Relaxed structures: Immm CsO(010) on P63/mmc MoSe2(0001)

2 cells of CsO(010) on 7 of MoSe2(0001), with [10-1] along [5-4-10]; the film is strained by +2.3% and +1.3% in the plane and −1.4% along its normal. The learned potential PET-MAD placed the film on the substrate, for up to three pairs of terminations. DFT then relaxed up to 6 Å on each side of the interface, with the rest of the substrate held and the rest of the film rigid, and the same atoms of each slab alone.

The interface (24 Cs, 28 Mo, 24 O and 56 Se atoms), relaxed in r2SCAN+rVV10:
132
Lattice="-1.655 8.5995 0 -6.6199 -5.733 0 0 0 56" pbc="T T F"
Se -6.615 -1.911 6.532
Se -3.305 -1.911 6.532
Se -4.96 0.955 6.532
Se -1.65 0.955 6.532
Se -6.615 3.822 6.532
Se -3.305 3.822 6.532
Se -1.65 6.688 6.532
Mo -6.617 -3.823 8.186
Mo -4.962 -0.956 8.186
Mo -1.652 -0.956 8.186
Mo -6.617 1.91 8.186
Mo -3.307 1.91 8.186
Mo -4.962 4.777 8.186
Mo -1.652 4.777 8.186
Se -6.617 -1.912 9.835
Se -3.307 -1.912 9.835
Se -4.962 0.954 9.835
Se -1.653 0.954 9.835
Se -6.617 3.821 9.835
Se -3.308 3.821 9.835
Se -1.653 6.687 9.835
Se -6.62 -3.822 13.12
Se -4.965 -0.955 13.12
Se -1.655 -0.956 13.12
Se -6.62 1.911 13.12
Se -3.31 1.911 13.12
Se -4.965 4.777 13.12
Se -1.655 4.777 13.12
Mo -6.62 -1.911 14.779
Mo -3.31 -1.911 14.779
Mo -4.965 0.956 14.779
Mo -1.655 0.955 14.779
Mo -6.62 3.822 14.779
Mo -3.31 3.822 14.779
Mo -1.655 6.689 14.779
Se -6.62 -3.822 16.439
Se -4.965 -0.955 16.439
Se -1.655 -0.956 16.439
Se -6.62 1.911 16.439
Se -3.31 1.911 16.439
Se -4.965 4.777 16.439
Se -1.655 4.777 16.439
Se -6.62 -1.911 19.683
Se -3.31 -1.911 19.683
Se -4.965 0.956 19.683
Se -1.655 0.955 19.683
Se -6.62 3.822 19.683
Se -3.31 3.822 19.683
Se -1.655 6.689 19.683
Mo -6.62 -3.822 21.342
Mo -4.965 -0.955 21.342
Mo -1.655 -0.956 21.342
Mo -6.62 1.911 21.342
Mo -3.31 1.911 21.342
Mo -4.965 4.777 21.342
Mo -1.655 4.777 21.342
Se -6.62 -1.911 23.002
Se -3.31 -1.911 23.002
Se -4.965 0.956 23.002
Se -1.655 0.955 23.002
Se -6.62 3.822 23.002
Se -3.31 3.822 23.002
Se -1.655 6.689 23.002
Se -6.615 -3.866 26.284
Se -4.959 -1.002 26.282
Se -1.652 -0.997 26.279
Se -6.615 1.869 26.285
Se -3.305 1.866 26.281
Se -4.963 4.731 26.284
Se -1.653 4.734 26.283
Mo -6.615 -1.956 27.941
Mo -3.301 -1.958 27.94
Mo -4.956 0.907 27.94
Mo -1.651 0.911 27.943
Mo -6.618 3.779 27.947
Mo -3.311 3.774 27.94
Mo -1.657 6.647 27.937
Se -6.622 -3.862 29.598
Se -4.957 -1.008 29.592
Se -1.649 -0.994 29.597
Se -6.615 1.858 29.592
Se -3.304 1.865 29.601
Se -4.962 4.729 29.601
Se -1.653 4.742 29.59
O -5.311 -2.459 32.513
O -1.985 0.368 32.522
Cs -4.836 0.335 32.985
Cs -1.532 3.166 32.987
Cs -7.426 3.337 32.997
Cs -4.124 6.19 32.997
O -5.309 -2.471 33.983
O -2.005 0.395 33.991
O -6.145 1.817 35.473
O -2.84 4.684 35.472
Cs -6.596 -1.016 36.22
Cs -3.283 1.852 36.226
Cs -5.699 4.649 36.226
Cs -2.387 7.514 36.226
O -6.145 1.814 36.96
O -2.838 4.681 36.959
O -5.317 -2.492 38.614
O -2.007 0.374 38.614
Cs -4.874 0.317 39.372
Cs -1.564 3.184 39.372
Cs -7.416 3.299 39.369
Cs -4.106 6.166 39.369
O -5.318 -2.492 40.123
O -2.008 0.375 40.123
O -6.144 1.808 41.763
O -2.834 4.674 41.763
Cs -6.589 -1 42.517
Cs -3.279 1.866 42.517
Cs -5.702 4.617 42.521
Cs -2.392 7.483 42.521
O -6.146 1.808 43.272
O -2.836 4.674 43.272
O -5.317 -2.492 44.911
O -2.007 0.374 44.911
Cs -4.864 0.329 45.642
Cs -1.554 3.196 45.642
Cs -7.43 3.292 45.647
Cs -4.12 6.159 45.647
O -5.32 -2.489 46.424
O -2.01 0.377 46.424
O -6.143 1.808 47.899
O -2.833 4.675 47.899
Cs -6.63 -0.973 48.866
Cs -3.32 1.894 48.866
Cs -5.656 4.582 48.881
Cs -2.346 7.449 48.881
O -6.144 1.805 49.404
O -2.834 4.671 49.404

The strained slab of Immm CsO(010) alone (24 Cs and 24 O atoms), relaxed in r2SCAN+rVV10:
48
Lattice="-1.655 8.5995 0 -6.6199 -5.733 0 0 0 30.24" pbc="T T F"
O -5.328 -2.526 6.64
O -2.018 0.341 6.64
Cs -4.838 0.25 7.215
Cs -1.529 3.116 7.215
Cs -7.47 3.296 7.214
Cs -4.16 6.163 7.214
O -5.327 -2.527 8.134
O -2.017 0.339 8.134
O -6.154 1.776 9.602
O -2.845 4.642 9.602
Cs -6.604 -1.05 10.421
Cs -3.294 1.817 10.421
Cs -5.704 4.602 10.421
Cs -2.394 7.468 10.421
O -6.154 1.775 11.101
O -2.844 4.642 11.101
O -5.327 -2.523 12.805
O -2.017 0.343 12.805
Cs -4.884 0.286 13.563
Cs -1.574 3.152 13.563
Cs -7.426 3.268 13.56
Cs -4.116 6.134 13.56
O -5.328 -2.523 14.314
O -2.018 0.343 14.314
O -6.154 1.776 15.954
O -2.844 4.643 15.954
Cs -6.598 -1.032 16.708
Cs -3.289 1.835 16.708
Cs -5.712 4.585 16.712
Cs -2.402 7.452 16.712
O -6.155 1.776 17.463
O -2.845 4.643 17.463
O -5.327 -2.523 19.102
O -2.017 0.343 19.102
Cs -4.873 0.298 19.833
Cs -1.563 3.164 19.833
Cs -7.44 3.261 19.838
Cs -4.13 6.127 19.838
O -5.33 -2.521 20.615
O -2.019 0.346 20.615
O -6.153 1.777 22.09
O -2.843 4.643 22.09
Cs -6.639 -1.004 23.057
Cs -3.329 1.862 23.057
Cs -5.665 4.551 23.071
Cs -2.356 7.417 23.071
O -6.154 1.773 23.595
O -2.844 4.64 23.595
